Relaxed structures: Pd(001) on WO3(010) (monoclinic tungsten trioxide structure)

The metal film is strained to fit the substrate, and the learned potential PET-MAD placed it. DFT then relaxed the substrate's upper half and the film's two nearest planes, with the rest of the film rigid.

The substrate's slab alone (48 O and 16 W atoms), relaxed in r2SCAN+rVV10:
64
Lattice="-4.9554 5.3286 0 -5.4462 -5.3286 0 0 0 34.6022" pbc="T T F"
O -7.886 0.267 5.506
O -4.631 2.788 5.5
O -6.393 -1.299 7.172
O -1.372 -1.205 7.168
W -7.607 0.231 7.167
W -4.825 2.874 7.171
O -6.269 1.454 7.33
O -6.612 -3.973 7.449
O -9.043 -1.163 7.599
O -3.675 1.396 7.634
O -3.988 -3.794 7.674
W -5.461 -2.696 7.947
O -3.939 -1.248 7.955
W -2.587 -0.074 7.977
O -7.35 0.025 9.489
O -5.255 2.887 9.48
O -5.769 -2.612 9.642
O -2.152 -0.018 9.649
O -3.922 -3.795 11.185
W -7.569 0.192 11.204
O -3.635 1.543 11.218
W -4.925 2.899 11.188
O -4.104 -1.154 11.272
O -9.214 -1.071 11.279
O -6.222 1.307 11.624
W -2.759 -0.066 11.748
O -6.543 -4.106 11.836
W -5.391 -2.744 11.793
O -6.691 -1.37 11.801
O -6.404 3.903 11.801
O -4.888 -2.607 13.429
O -2.996 0.11 13.435
O -8.197 0.11 13.567
O -4.643 2.721 13.574
O -6.649 -1.425 15.2
O -1.491 -1.371 15.201
O -6.297 1.222 15.168
W -5.146 2.585 15.21
W -7.961 -0.066 15.254
O -6.468 -4.022 15.377
O -9.305 -1.154 15.731
O -4.014 -1.071 15.726
O -3.88 -3.786 15.785
W -5.171 -2.43 15.814
W -2.367 0.192 15.799
O -3.677 1.533 15.818
O -7.353 -0.02 17.354
O -5.526 2.716 17.361
O -5.504 -2.443 17.522
O -2.147 0.025 17.512
O -9.139 -1.252 19.048
W -7.789 -0.076 19.026
W -5.216 2.631 19.055
O -3.745 1.53 19.326
O -3.841 -1.168 19.398
O -8.88 1.392 19.367
O -6.37 1.356 19.555
O -6.517 -3.875 19.678
W -5.072 -2.455 19.832
O -6.572 -1.205 19.836
W -2.408 0.228 19.835
O -6.147 4.029 19.831
O -4.871 -2.541 21.502
O -2.695 0.261 21.495

The strained film alone (32 Pd atoms), relaxed in r2SCAN+rVV10:
32
Lattice="-4.9554 5.3286 0 -5.4462 -5.3286 0 0 0 34.6022" pbc="T T F"
Pd -4.375 -3.866 23.053
Pd -6.853 -1.201 23.053
Pd -4.253 -1.202 23.053
Pd -1.652 -1.202 23.053
Pd -6.731 1.463 23.053
Pd -4.13 1.463 23.053
Pd -1.53 1.463 23.053
Pd -4.007 4.127 23.053
Pd -5.616 -2.534 25.116
Pd -3.016 -2.534 25.116
Pd -8.094 0.13 25.116
Pd -5.494 0.13 25.116
Pd -2.893 0.13 25.116
Pd -0.293 0.13 25.116
Pd -5.371 2.794 25.116
Pd -2.77 2.794 25.116
Pd -4.378 -3.866 27.207
Pd -6.855 -1.202 27.207
Pd -4.255 -1.202 27.207
Pd -1.655 -1.202 27.207
Pd -6.733 1.462 27.207
Pd -4.132 1.462 27.207
Pd -1.532 1.462 27.207
Pd -4.01 4.127 27.207
Pd -5.616 -2.534 29.153
Pd -3.016 -2.534 29.153
Pd -8.094 0.13 29.153
Pd -5.494 0.13 29.153
Pd -2.893 0.13 29.153
Pd -0.293 0.13 29.153
Pd -5.371 2.795 29.153
Pd -2.771 2.795 29.153
